Relaxed structures from a DFT study of Hf on Ti's site in free-standing monolayer TiS3

They can include metastable forms and reference structures, such as a clean host or a free molecule. Learned potentials proposed many of the starting structures, and made any amorphous part.

A slab (HfS144Ti47), relaxed in HSE06:
192
Lattice="20.373 0 0 0 20.0266 0 0 0 22" pbc="T T F"
S 3.396 1.491 8.14
S 6.789 1.486 8.135
S 10.187 1.489 8.124
S 13.584 1.486 8.135
S 16.976 1.491 8.142
S 0.002 3.502 8.148
S 3.397 3.516 8.148
S 6.79 3.511 8.132
S 10.187 3.514 8.127
S 13.586 3.511 8.131
S 16.978 3.515 8.148
S 0 6.488 8.14
S 3.397 6.493 8.134
S 6.791 6.491 8.136
S 10.187 6.491 8.134
S 13.582 6.49 8.136
S 16.977 6.492 8.135
S 0 8.513 8.135
S 3.397 8.517 8.137
S 6.791 8.515 8.134
S 10.187 8.516 8.134
S 13.582 8.515 8.134
S 16.977 8.517 8.137
S 0 11.495 8.134
S 3.396 11.492 8.137
S 6.791 11.493 8.134
S 10.187 11.492 8.134
S 13.582 11.493 8.135
S 16.977 11.492 8.137
S 0.001 13.52 8.14
S 3.397 13.516 8.134
S 6.792 13.518 8.135
S 10.187 13.517 8.134
S 13.582 13.518 8.135
S 16.977 13.516 8.134
S -0.001 16.508 8.147
S 3.396 16.494 8.148
S 6.788 16.498 8.131
S 10.187 16.495 8.126
S 13.585 16.498 8.131
S 16.977 16.494 8.149
S 3.398 18.518 8.142
S 6.79 18.523 8.135
S 10.188 18.52 8.124
S 13.585 18.523 8.135
S 16.978 18.518 8.142
S 0 1.478 8.171
S 0.002 18.532 8.171
Ti 1.708 2.502 9.638
Ti 5.099 2.5 9.627
Ti 8.492 2.5 9.614
Ti 11.883 2.5 9.613
Ti 15.275 2.5 9.627
Ti 18.666 2.502 9.638
Ti 1.699 7.504 9.622
Ti 5.095 7.504 9.622
Ti 8.489 7.503 9.621
Ti 11.884 7.503 9.62
Ti 15.279 7.504 9.622
Ti 18.674 7.504 9.622
Ti 1.699 12.505 9.622
Ti 5.095 12.505 9.622
Ti 8.49 12.505 9.62
Ti 11.884 12.505 9.62
Ti 15.279 12.505 9.622
Ti 18.674 12.505 9.622
Ti 1.708 17.507 9.638
Ti 5.099 17.509 9.627
Ti 8.491 17.509 9.613
Ti 11.883 17.509 9.613
Ti 15.275 17.509 9.628
Ti 18.666 17.508 9.637
S 1.702 5.007 10.52
S 5.096 5.002 10.518
S 8.49 5.002 10.512
S 11.884 5.002 10.512
S 15.278 5.002 10.518
S 18.671 5.007 10.52
S 1.698 10.004 10.516
S 5.095 10.004 10.516
S 8.489 10.004 10.516
S 11.884 10.004 10.516
S 15.279 10.004 10.516
S 18.675 10.004 10.516
S 1.702 15.002 10.52
S 5.096 15.007 10.518
S 8.49 15.007 10.512
S 11.884 15.007 10.512
S 15.278 15.007 10.518
S 18.672 15.002 10.52
S 1.766 20.018 10.521
S 5.109 20.018 10.522
S 8.497 20.018 10.499
S 11.876 20.018 10.498
S 15.264 20.018 10.522
S 18.608 20.018 10.52
S 0.001 2.528 11.398
S 3.408 2.5 11.392
S 6.801 2.499 11.375
S 10.187 2.499 11.369
S 13.573 2.5 11.375
S 16.966 2.5 11.392
S 0 7.506 11.378
S 3.397 7.505 11.379
S 6.793 7.503 11.378
S 10.187 7.502 11.377
S 13.581 7.503 11.378
S 16.976 7.505 11.379
S 0 12.503 11.378
S 3.397 12.504 11.379
S 6.793 12.506 11.377
S 10.187 12.506 11.377
S 13.581 12.506 11.377
S 16.976 12.504 11.379
S 0.001 17.48 11.398
S 3.408 17.509 11.392
S 6.801 17.509 11.375
S 10.187 17.51 11.369
S 13.573 17.509 11.375
S 16.967 17.509 11.392
Ti 0.001 5.013 12.277
Ti 3.399 5.004 12.277
Ti 6.794 5 12.271
Ti 10.187 4.999 12.268
Ti 13.58 5 12.271
Ti 16.974 5.005 12.276
Ti 0 10.004 12.272
Ti 3.397 10.004 12.272
Ti 6.792 10.004 12.273
Ti 10.187 10.004 12.272
Ti 13.581 10.004 12.273
Ti 16.977 10.005 12.272
Ti 0.001 14.996 12.276
Ti 3.399 15.004 12.276
Ti 6.794 15.009 12.271
Ti 10.187 15.01 12.268
Ti 13.58 15.009 12.271
Ti 16.975 15.004 12.276
Hf 0.001 20.017 12.343
Ti 3.444 20.018 12.306
Ti 6.817 20.018 12.262
Ti 10.188 20.018 12.256
Ti 13.557 20.018 12.261
Ti 16.931 20.018 12.306
S 8.508 1.004 13.749
S 11.868 1.004 13.749
S 8.506 19.005 13.749
S 11.867 19.005 13.749
S 5.154 1.003 13.764
S 15.222 1.003 13.764
S 1.693 3.99 13.751
S 5.093 3.989 13.761
S 8.49 3.986 13.756
S 11.883 3.986 13.756
S 15.28 3.989 13.76
S 18.679 3.99 13.751
S 1.705 6.015 13.77
S 5.102 6.014 13.76
S 8.493 6.011 13.756
S 11.882 6.011 13.756
S 15.273 6.014 13.761
S 18.671 6.015 13.77
S 1.698 8.992 13.757
S 5.094 8.992 13.759
S 8.489 8.992 13.759
S 11.884 8.992 13.759
S 15.279 8.992 13.758
S 18.675 8.992 13.757
S 1.698 11.016 13.758
S 5.094 11.017 13.758
S 8.489 11.017 13.758
S 11.884 11.017 13.759
S 15.279 11.017 13.759
S 18.675 11.017 13.758
S 1.704 13.993 13.769
S 5.102 13.995 13.76
S 8.493 13.998 13.756
S 11.881 13.998 13.756
S 15.273 13.994 13.76
S 18.67 13.993 13.769
S 1.694 16.018 13.752
S 5.093 16.019 13.76
S 8.49 16.023 13.756
S 11.884 16.023 13.756
S 15.281 16.019 13.76
S 18.68 16.018 13.751
S 5.154 19.005 13.763
S 15.219 19.005 13.762
S 1.816 1.014 13.876
S 18.559 1.014 13.875
S 1.816 18.993 13.875
S 18.557 18.994 13.874

A slab (HfS144Ti47, charge -1, net moment 1 μB), relaxed in r2SCAN+rVV10:
192
Lattice="20.407 0 0 0 20.027 0 0 0 22" pbc="T T F"
S 3.403 1.487 8.123
S 6.803 1.482 8.12
S 10.205 1.484 8.111
S 13.607 1.481 8.121
S 17.005 1.486 8.128
S 0.004 3.508 8.137
S 3.403 3.522 8.136
S 6.803 3.517 8.118
S 10.206 3.52 8.114
S 13.609 3.517 8.118
S 17.01 3.52 8.134
S 0.001 6.483 8.128
S 3.403 6.488 8.123
S 6.803 6.486 8.125
S 10.204 6.487 8.124
S 13.605 6.485 8.126
S 17.005 6.486 8.125
S 0.001 8.518 8.126
S 3.402 8.523 8.128
S 6.803 8.521 8.124
S 10.204 8.522 8.124
S 13.605 8.521 8.124
S 17.007 8.521 8.127
S -0.001 11.49 8.123
S 3.4 11.488 8.123
S 6.801 11.488 8.122
S 10.202 11.487 8.122
S 13.603 11.488 8.122
S 17.004 11.486 8.125
S -0.002 13.525 8.124
S 3.401 13.523 8.121
S 6.802 13.523 8.121
S 10.202 13.522 8.12
S 13.603 13.523 8.121
S 17.003 13.521 8.119
S -0.002 16.503 8.13
S 3.398 16.492 8.128
S 6.8 16.494 8.113
S 10.203 16.491 8.111
S 13.606 16.494 8.115
S 17.004 16.49 8.13
S 0.001 18.538 8.149
S 3.403 18.527 8.125
S 6.802 18.53 8.118
S 10.204 18.527 8.109
S 13.606 18.53 8.118
S 17.004 18.526 8.122
S 0 1.473 8.154
Ti 1.712 2.5 9.639
Ti 5.109 2.499 9.629
Ti 8.507 2.5 9.618
Ti 11.904 2.5 9.617
Ti 15.302 2.5 9.63
Ti 18.699 2.5 9.64
Ti 1.703 7.503 9.629
Ti 5.103 7.504 9.629
Ti 8.504 7.504 9.627
Ti 11.904 7.504 9.627
Ti 15.305 7.503 9.629
Ti 18.706 7.503 9.629
Ti 1.701 12.507 9.626
Ti 5.102 12.506 9.625
Ti 8.502 12.506 9.624
Ti 11.902 12.505 9.624
Ti 15.303 12.506 9.625
Ti 18.704 12.506 9.625
Ti 1.708 17.51 9.635
Ti 5.106 17.51 9.625
Ti 8.504 17.51 9.614
Ti 11.901 17.51 9.614
Ti 15.3 17.511 9.627
Ti 18.696 17.511 9.635
S 1.706 5.005 10.524
S 5.105 5.001 10.522
S 8.504 5.002 10.517
S 11.904 5.002 10.517
S 15.304 5.002 10.522
S 18.704 5.005 10.524
S 1.7 10.005 10.521
S 5.102 10.005 10.521
S 8.503 10.005 10.52
S 11.903 10.005 10.52
S 15.304 10.005 10.521
S 18.706 10.004 10.521
S 1.703 15.005 10.518
S 5.103 15.008 10.517
S 8.503 15.008 10.513
S 11.903 15.008 10.513
S 15.302 15.008 10.517
S 18.702 15.005 10.518
S 1.762 20.019 10.52
S 5.117 20.019 10.52
S 8.51 20.018 10.501
S 11.897 20.018 10.501
S 15.29 20.019 10.521
S 18.645 20.017 10.52
S 0.001 2.52 11.41
S 3.414 2.499 11.403
S 6.811 2.499 11.389
S 10.205 2.498 11.383
S 13.597 2.499 11.389
S 16.996 2.498 11.404
S 0.001 7.505 11.395
S 3.403 7.504 11.396
S 6.804 7.503 11.394
S 10.204 7.503 11.394
S 13.604 7.503 11.394
S 17.005 7.504 11.396
S -0.001 12.505 11.392
S 3.401 12.506 11.392
S 6.802 12.507 11.391
S 10.202 12.507 11.391
S 13.603 12.507 11.391
S 17.003 12.506 11.392
S 0 17.489 11.404
S 3.412 17.511 11.399
S 6.81 17.511 11.385
S 10.203 17.511 11.38
S 13.597 17.51 11.386
S 16.996 17.511 11.4
Ti 0.002 5.009 12.289
Ti 3.406 5.003 12.29
Ti 6.806 4.999 12.286
Ti 10.205 4.999 12.283
Ti 13.604 5 12.286
Ti 17.005 5.003 12.29
Ti 0 10.005 12.287
Ti 3.401 10.005 12.287
Ti 6.803 10.005 12.287
Ti 10.203 10.005 12.286
Ti 13.603 10.005 12.287
Ti 17.005 10.005 12.287
Ti -0.002 15 12.284
Ti 3.402 15.007 12.284
Ti 6.803 15.01 12.281
Ti 10.202 15.011 12.279
Ti 13.601 15.01 12.282
Ti 17.002 15.006 12.285
Hf 0.001 20.017 12.346
Ti 3.447 20.017 12.31
Ti 6.827 20.018 12.273
Ti 10.204 20.018 12.268
Ti 13.582 20.018 12.273
Ti 16.962 20.018 12.311
S 5.157 1.008 13.789
S 8.52 1.008 13.777
S 11.89 1.008 13.777
S 15.254 1.008 13.79
S 1.698 3.983 13.782
S 5.101 3.983 13.793
S 8.504 3.98 13.788
S 11.905 3.98 13.788
S 15.308 3.982 13.791
S 18.711 3.982 13.78
S 1.708 6.018 13.799
S 5.111 6.019 13.791
S 8.507 6.016 13.788
S 11.903 6.016 13.788
S 15.302 6.018 13.793
S 18.706 6.017 13.801
S 1.7 8.988 13.79
S 5.101 8.989 13.791
S 8.502 8.988 13.791
S 11.903 8.988 13.791
S 15.304 8.988 13.791
S 18.706 8.987 13.789
S 1.701 11.023 13.789
S 5.102 11.024 13.789
S 8.503 11.024 13.789
S 11.903 11.024 13.789
S 15.305 11.023 13.789
S 18.706 11.022 13.79
S 1.703 13.991 13.793
S 5.105 13.992 13.787
S 8.504 13.994 13.784
S 11.9 13.994 13.784
S 15.299 13.991 13.787
S 18.701 13.989 13.792
S 1.695 16.026 13.776
S 5.098 16.027 13.785
S 8.502 16.03 13.783
S 11.903 16.03 13.784
S 15.306 16.026 13.787
S 18.708 16.024 13.778
S 5.154 19 13.788
S 8.518 18.999 13.776
S 11.887 19 13.776
S 15.25 18.999 13.787
S 1.806 1.017 13.887
S 18.607 1.017 13.891
S 1.802 18.986 13.886
S 18.603 18.986 13.885

A slab (HfS144Ti47, charge -2, net moment 2 μB), relaxed in r2SCAN+rVV10:
192
Lattice="20.407 0 0 0 20.027 0 0 0 22" pbc="T T F"
S 3.4 1.485 8.125
S 6.8 1.48 8.117
S 10.202 1.483 8.109
S 13.604 1.48 8.119
S 17.002 1.486 8.125
S -0.001 3.509 8.138
S 3.399 3.52 8.133
S 6.8 3.517 8.116
S 10.203 3.519 8.112
S 13.607 3.517 8.117
S 17.006 3.521 8.134
S -0.002 6.483 8.126
S 3.401 6.486 8.123
S 6.802 6.484 8.124
S 10.202 6.485 8.122
S 13.603 6.484 8.124
S 17.003 6.486 8.122
S -0.001 8.519 8.124
S 3.401 8.522 8.124
S 6.801 8.52 8.121
S 10.203 8.521 8.121
S 13.604 8.52 8.121
S 17.005 8.522 8.124
S 0 11.49 8.121
S 3.402 11.487 8.122
S 6.803 11.488 8.12
S 10.204 11.487 8.12
S 13.605 11.488 8.121
S 17.006 11.487 8.123
S 0.001 13.526 8.124
S 3.404 13.523 8.12
S 6.804 13.524 8.121
S 10.204 13.523 8.12
S 13.605 13.524 8.121
S 17.005 13.523 8.12
S 0.001 16.502 8.132
S 3.401 16.49 8.129
S 6.801 16.493 8.113
S 10.204 16.49 8.11
S 13.607 16.493 8.115
S 17.006 16.491 8.13
S 3.404 18.525 8.123
S 6.803 18.529 8.116
S 10.205 18.526 8.107
S 13.607 18.529 8.116
S 17.005 18.527 8.124
S 20.405 1.474 8.152
S 0.002 18.538 8.151
Ti 1.708 2.501 9.643
Ti 5.106 2.499 9.63
Ti 8.504 2.5 9.618
Ti 11.901 2.5 9.619
Ti 15.298 2.5 9.632
Ti 18.695 2.5 9.643
Ti 1.701 7.503 9.63
Ti 5.102 7.503 9.63
Ti 8.502 7.503 9.628
Ti 11.903 7.503 9.628
Ti 15.303 7.503 9.63
Ti 18.704 7.502 9.63
Ti 1.703 12.507 9.628
Ti 5.104 12.506 9.627
Ti 8.504 12.505 9.626
Ti 11.904 12.506 9.627
Ti 15.305 12.506 9.628
Ti 18.706 12.506 9.628
Ti 1.711 17.509 9.64
Ti 5.108 17.51 9.628
Ti 8.506 17.509 9.617
Ti 11.902 17.509 9.617
Ti 15.3 17.51 9.63
Ti 18.697 17.509 9.639
S 1.703 5.006 10.526
S 5.103 5.001 10.523
S 8.503 5.001 10.518
S 11.903 5.002 10.519
S 15.302 5.001 10.524
S 18.701 5.004 10.526
S 1.701 10.005 10.522
S 5.103 10.004 10.521
S 8.503 10.004 10.521
S 11.904 10.004 10.521
S 15.304 10.005 10.522
S 18.706 10.004 10.522
S 1.706 15.005 10.522
S 5.105 15.008 10.52
S 8.504 15.007 10.516
S 11.904 15.007 10.516
S 15.303 15.008 10.521
S 18.703 15.003 10.523
S 1.762 20.019 10.523
S 5.117 20.018 10.521
S 8.509 20.018 10.501
S 11.896 20.018 10.502
S 15.289 20.019 10.523
S 18.643 20.017 10.523
S -0.002 2.52 11.412
S 3.412 2.499 11.404
S 6.81 2.498 11.389
S 10.202 2.498 11.384
S 13.595 2.498 11.39
S 16.993 2.498 11.406
S -0.001 7.504 11.395
S 3.402 7.504 11.396
S 6.803 7.502 11.395
S 10.203 7.502 11.394
S 13.602 7.503 11.395
S 17.003 7.503 11.396
S 0.001 12.505 11.393
S 3.403 12.506 11.394
S 6.804 12.506 11.393
S 10.204 12.506 11.392
S 13.604 12.506 11.393
S 17.005 12.505 11.394
S 0.001 17.488 11.407
S 3.414 17.511 11.402
S 6.811 17.51 11.388
S 10.204 17.511 11.383
S 13.597 17.51 11.388
S 16.996 17.511 11.402
Ti -0.002 5.009 12.291
Ti 3.403 5.003 12.29
Ti 6.804 4.999 12.287
Ti 10.202 4.999 12.284
Ti 13.601 4.999 12.288
Ti 17.001 5.003 12.292
Ti 0 10.005 12.287
Ti 3.402 10.005 12.286
Ti 6.803 10.004 12.286
Ti 10.203 10.005 12.286
Ti 13.604 10.005 12.286
Ti 17.005 10.004 12.287
Ti 0.002 14.999 12.287
Ti 3.406 15.006 12.288
Ti 6.806 15.01 12.284
Ti 10.204 15.01 12.282
Ti 13.603 15.01 12.285
Ti 17.004 15.005 12.288
Hf 0 20.016 12.346
Ti 3.448 20.017 12.31
Ti 6.827 20.018 12.273
Ti 10.203 20.018 12.268
Ti 13.58 20.018 12.273
Ti 16.96 20.017 12.311
S 5.156 1.008 13.792
S 8.519 1.009 13.779
S 11.888 1.009 13.78
S 15.251 1.008 13.793
S 1.694 3.982 13.784
S 5.098 3.982 13.796
S 8.502 3.979 13.792
S 11.902 3.98 13.793
S 15.304 3.982 13.796
S 18.707 3.985 13.789
S 1.705 6.017 13.805
S 5.107 6.018 13.796
S 8.505 6.016 13.793
S 11.9 6.016 13.793
S 15.298 6.018 13.798
S 18.703 6.02 13.803
S 1.7 8.985 13.79
S 5.102 8.987 13.793
S 8.503 8.987 13.792
S 11.903 8.987 13.792
S 15.304 8.986 13.792
S 18.706 8.988 13.794
S 1.701 11.022 13.794
S 5.102 11.023 13.791
S 8.503 11.023 13.791
S 11.904 11.023 13.792
S 15.305 11.023 13.793
S 18.706 11.024 13.79
S 1.707 13.988 13.797
S 5.109 13.99 13.794
S 8.506 13.993 13.791
S 11.902 13.993 13.791
S 15.301 13.99 13.794
S 18.705 13.991 13.801
S 1.698 16.023 13.786
S 5.102 16.026 13.794
S 8.504 16.029 13.79
S 11.905 16.029 13.79
S 15.308 16.026 13.793
S 18.711 16.026 13.781
S 5.155 18.999 13.79
S 8.518 18.999 13.779
S 11.886 18.999 13.779
S 15.248 18.998 13.791
S 1.802 1.016 13.892
S 18.604 1.021 13.889
S 1.804 18.984 13.886
S 18.604 18.989 13.893

A slab (HfS144Ti47), relaxed in rev-vdW-DF2:
192
Lattice="20.3789 0 0 0 19.9702 0 0 0 22" pbc="T T F"
S -0.002 1.454 8.148
S 3.396 1.466 8.117
S 6.791 1.462 8.112
S 10.189 1.464 8.103
S 13.588 1.461 8.114
S 16.981 1.464 8.121
S 0.003 3.51 8.126
S 3.398 3.522 8.127
S 6.792 3.518 8.11
S 10.191 3.521 8.104
S 13.592 3.518 8.109
S 16.986 3.521 8.126
S -0.001 6.45 8.116
S 3.397 6.455 8.111
S 6.793 6.453 8.114
S 10.189 6.454 8.113
S 13.585 6.452 8.114
S 16.98 6.453 8.112
S 0 8.507 8.112
S 3.397 8.512 8.115
S 6.793 8.51 8.113
S 10.189 8.51 8.112
S 13.585 8.509 8.112
S 16.982 8.51 8.114
S -0.001 11.445 8.112
S 3.397 11.442 8.114
S 6.793 11.443 8.112
S 10.189 11.442 8.112
S 13.586 11.443 8.113
S 16.981 11.441 8.115
S 0 13.502 8.116
S 3.398 13.499 8.112
S 6.794 13.5 8.114
S 10.19 13.499 8.113
S 13.585 13.499 8.114
S 16.981 13.498 8.111
S -0.001 16.442 8.126
S 3.394 16.432 8.124
S 6.789 16.435 8.108
S 10.19 16.431 8.104
S 13.589 16.434 8.11
S 16.981 16.43 8.128
S 0.004 18.499 8.148
S 3.4 18.488 8.12
S 6.794 18.492 8.113
S 10.192 18.488 8.103
S 13.591 18.49 8.112
S 16.985 18.486 8.119
Ti 1.708 2.492 9.629
Ti 5.1 2.49 9.618
Ti 8.494 2.492 9.605
Ti 11.887 2.492 9.605
Ti 15.281 2.491 9.619
Ti 18.673 2.492 9.63
Ti 1.699 7.482 9.613
Ti 5.095 7.482 9.614
Ti 8.491 7.482 9.613
Ti 11.887 7.482 9.613
Ti 15.283 7.481 9.614
Ti 18.679 7.481 9.613
Ti 1.699 12.471 9.613
Ti 5.096 12.471 9.613
Ti 8.492 12.471 9.613
Ti 11.887 12.47 9.613
Ti 15.283 12.47 9.614
Ti 18.679 12.47 9.613
Ti 1.708 17.46 9.63
Ti 5.1 17.462 9.618
Ti 8.494 17.46 9.605
Ti 11.887 17.46 9.605
Ti 15.28 17.462 9.619
Ti 18.673 17.46 9.629
S 1.702 4.992 10.511
S 5.097 4.986 10.51
S 8.491 4.987 10.505
S 11.887 4.987 10.505
S 15.282 4.986 10.51
S 18.676 4.991 10.511
S 1.698 9.977 10.508
S 5.096 9.976 10.508
S 8.491 9.976 10.508
S 11.887 9.976 10.508
S 15.282 9.976 10.508
S 18.68 9.976 10.508
S 1.703 14.961 10.511
S 5.097 14.966 10.51
S 8.492 14.966 10.505
S 11.888 14.965 10.505
S 15.282 14.966 10.51
S 18.677 14.96 10.511
S 1.762 19.962 10.516
S 5.11 19.962 10.514
S 8.499 19.961 10.492
S 11.88 19.961 10.492
S 15.269 19.961 10.515
S 18.618 19.96 10.516
S 0.001 2.517 11.41
S 3.407 2.491 11.404
S 6.802 2.492 11.388
S 10.19 2.491 11.383
S 13.578 2.492 11.388
S 16.973 2.49 11.405
S 0 7.484 11.391
S 3.397 7.483 11.392
S 6.794 7.481 11.391
S 10.189 7.481 11.39
S 13.585 7.481 11.391
S 16.981 7.482 11.392
S 0 12.469 11.391
S 3.398 12.471 11.392
S 6.794 12.471 11.391
S 10.189 12.471 11.39
S 13.585 12.471 11.391
S 16.981 12.469 11.392
S 0.002 17.435 11.41
S 3.409 17.463 11.405
S 6.802 17.461 11.388
S 10.191 17.462 11.383
S 13.579 17.461 11.389
S 16.974 17.461 11.405
Ti 0.001 4.997 12.288
Ti 3.4 4.989 12.289
Ti 6.795 4.985 12.286
Ti 10.19 4.984 12.282
Ti 13.584 4.985 12.286
Ti 16.98 4.99 12.289
Ti 0 9.976 12.285
Ti 3.397 9.977 12.286
Ti 6.793 9.976 12.286
Ti 10.189 9.976 12.286
Ti 13.585 9.976 12.286
Ti 16.981 9.976 12.286
Ti 0.001 14.955 12.288
Ti 3.4 14.963 12.289
Ti 6.796 14.968 12.285
Ti 10.19 14.968 12.282
Ti 13.584 14.967 12.286
Ti 16.98 14.962 12.289
Ti 3.443 19.962 12.318
Ti 6.819 19.961 12.276
Ti 10.191 19.961 12.271
Ti 13.564 19.961 12.276
Ti 16.94 19.96 12.318
Hf 0.003 19.961 12.358
S 5.155 1.021 13.791
S 8.511 1.019 13.777
S 11.874 1.02 13.778
S 15.231 1.019 13.792
S 1.691 3.958 13.776
S 5.091 3.959 13.789
S 8.491 3.955 13.785
S 11.887 3.956 13.785
S 15.285 3.958 13.787
S 18.683 3.959 13.775
S 1.706 6.015 13.796
S 5.103 6.016 13.787
S 8.495 6.012 13.784
S 11.885 6.012 13.784
S 15.279 6.014 13.789
S 18.679 6.015 13.797
S 1.698 8.948 13.785
S 5.094 8.949 13.787
S 8.491 8.948 13.786
S 11.887 8.948 13.787
S 15.283 8.947 13.785
S 18.68 8.947 13.785
S 1.698 11.005 13.785
S 5.095 11.005 13.785
S 8.491 11.004 13.786
S 11.887 11.005 13.786
S 15.284 11.004 13.787
S 18.68 11.004 13.785
S 1.703 13.938 13.796
S 5.102 13.938 13.788
S 8.494 13.94 13.784
S 11.885 13.94 13.784
S 15.278 13.936 13.787
S 18.676 13.937 13.796
S 1.694 15.994 13.775
S 5.094 15.995 13.787
S 8.492 15.997 13.785
S 11.888 15.997 13.785
S 15.287 15.993 13.789
S 18.687 15.993 13.776
S 5.15 18.934 13.792
S 8.507 18.933 13.777
S 11.87 18.933 13.777
S 15.225 18.932 13.791
S 1.808 1.031 13.897
S 18.578 1.031 13.897
S 1.804 18.921 13.896
S 18.574 18.921 13.897
